Relaxed point defects in SiMg2O4 (Fd-3m)

Each is one defect in a periodic cell, named by the atoms that it adds and removes. Nearby atoms may have rearranged, and its site needn't be the most stable one. Unless it was free, the lattice is the bulk crystal's, which may come from another functional.

One Mg vacancy (Mg31O64Si16, net moment 2 μB), relaxed in r2SCAN:
111
Lattice="-8.0613 8.0613 0 0 -8.0613 -8.0613 -8.0613 0 8.0613" pbc="T T T"
O -3.987 -3.987 -6.095
O -7.995 0.066 -6.08
Mg -4.029 -6.042 -6.042
O -1.958 -5.989 -5.989
Mg -6.042 -4.029 -6.042
Mg -8.048 -2.003 -6.042
O -5.989 -1.958 -5.989
Mg -10.065 0.013 -6.042
Si -0.993 -5.03 -5.03
Si -5.03 -0.993 -5.03
O -1.966 -4.074 -4.074
O -4.074 -1.966 -4.074
O -5.986 -0.031 -4.067
O -8.092 2.075 -4.067
O -3.987 -6.095 -3.987
Mg -6.042 -6.042 -4.029
O -6.095 -3.987 -3.987
Mg -4.031 -4.031 -4.031
O -8.03 -2.075 -3.994
Mg -2.019 -2.019 -4.033
O -10.136 0.031 -3.994
Mg -8.061 0 -4.031
Si -7.068 -3.031 -3.031
Si -11.092 0.993 -3.031
O -8.03 -3.994 -2.075
O -6.103 -2.073 -2.073
O -12.055 0.031 -2.075
O -10.134 1.958 -2.073
Mg -8.048 -6.042 -2.003
O -5.989 -5.989 -1.958
O -4.074 -4.074 -1.966
Mg -2.019 -4.033 -2.019
O -10.064 -2.003 -2.003
Mg -4.033 -2.019 -2.019
O -1.96 -1.96 -1.96
O -8.128 -0.066 -1.981
Mg -14.104 0.013 -2.003
Mg -6.058 -0.013 -2.019
O -3.976 0.023 -2.041
Mg -8.075 2.003 -2.019
O -8.039 4.086 -2.041
O -6.019 2.042 -1.939
Si -5.03 -5.03 -0.993
Si -9.101 -1.039 -1.039
Si -0.998 -0.998 -0.998
Si -5.074 2.987 -0.96
O -8.128 -1.981 -0.066
O -10.043 -0.066 -0.066
Mg -10.065 -6.042 0.013
O -5.986 -4.067 -0.031
O -10.136 -3.994 0.031
Mg -8.061 -4.031 0
O -12.055 -2.075 0.031
Mg -14.104 -2.003 0.013
Mg -6.058 -2.019 -0.013
O -3.976 -2.041 0.023
Mg -12.092 0 0
O -6.103 0.038 0.038
Mg -4.031 0 0
O -1.959 -0.038 -0.038
Mg -10.08 2.003 -0.013
O -8.023 1.959 0.038
O -4.086 2.041 -0.023
O -12.128 2.075 -0.031
Mg -8.061 4.031 0
O -6.021 3.976 -0.023
O -10.102 4.086 0.023
O -8.1 6.103 -0.038
O -7.995 -6.08 0.066
O -14.141 0.066 0.066
Si -11.092 -3.031 0.993
Si -15.083 1.039 1.039
Si -7.063 0.998 0.998
Si -11.048 5.074 0.96
O -12.005 4.118 1.891
O -10.104 6.019 1.939
O -10.134 -2.073 1.958
Mg -8.075 -2.019 2.003
O -6.019 -1.939 2.042
Mg -10.08 -0.013 2.003
O -8.023 0.038 1.959
O -4.086 -0.023 2.041
O -14.12 2.003 2.003
O -10 2.042 2.042
O -6.102 1.96 1.96
O -8.084 3.976 2.041
O -8.092 -4.067 2.075
O -12.128 -0.031 2.075
Mg -12.034 2.1 2.1
Mg -14.023 4.088 2.1
Si -5.074 -0.96 2.987
Si -9.022 2.987 2.987
O -9.952 3.944 3.944
O -12.179 6.171 3.944
Mg -8.061 0 4.031
O -6.021 -0.023 3.976
O -8.084 2.041 3.976
Mg -10.161 5.962 3.973
O -8.039 -2.041 4.086
O -10.102 0.023 4.086
O -12.005 1.891 4.118
Mg -14.023 2.1 4.088
O -14.232 4.118 4.118
Si -11.048 0.96 5.074
Si -15.162 5.074 5.074
O -10.104 1.939 6.019
Mg -10.161 3.973 5.962
O -14.183 6.019 6.019
Mg -12.15 5.962 5.962
O -8.1 -0.038 6.103
O -12.179 3.944 6.171
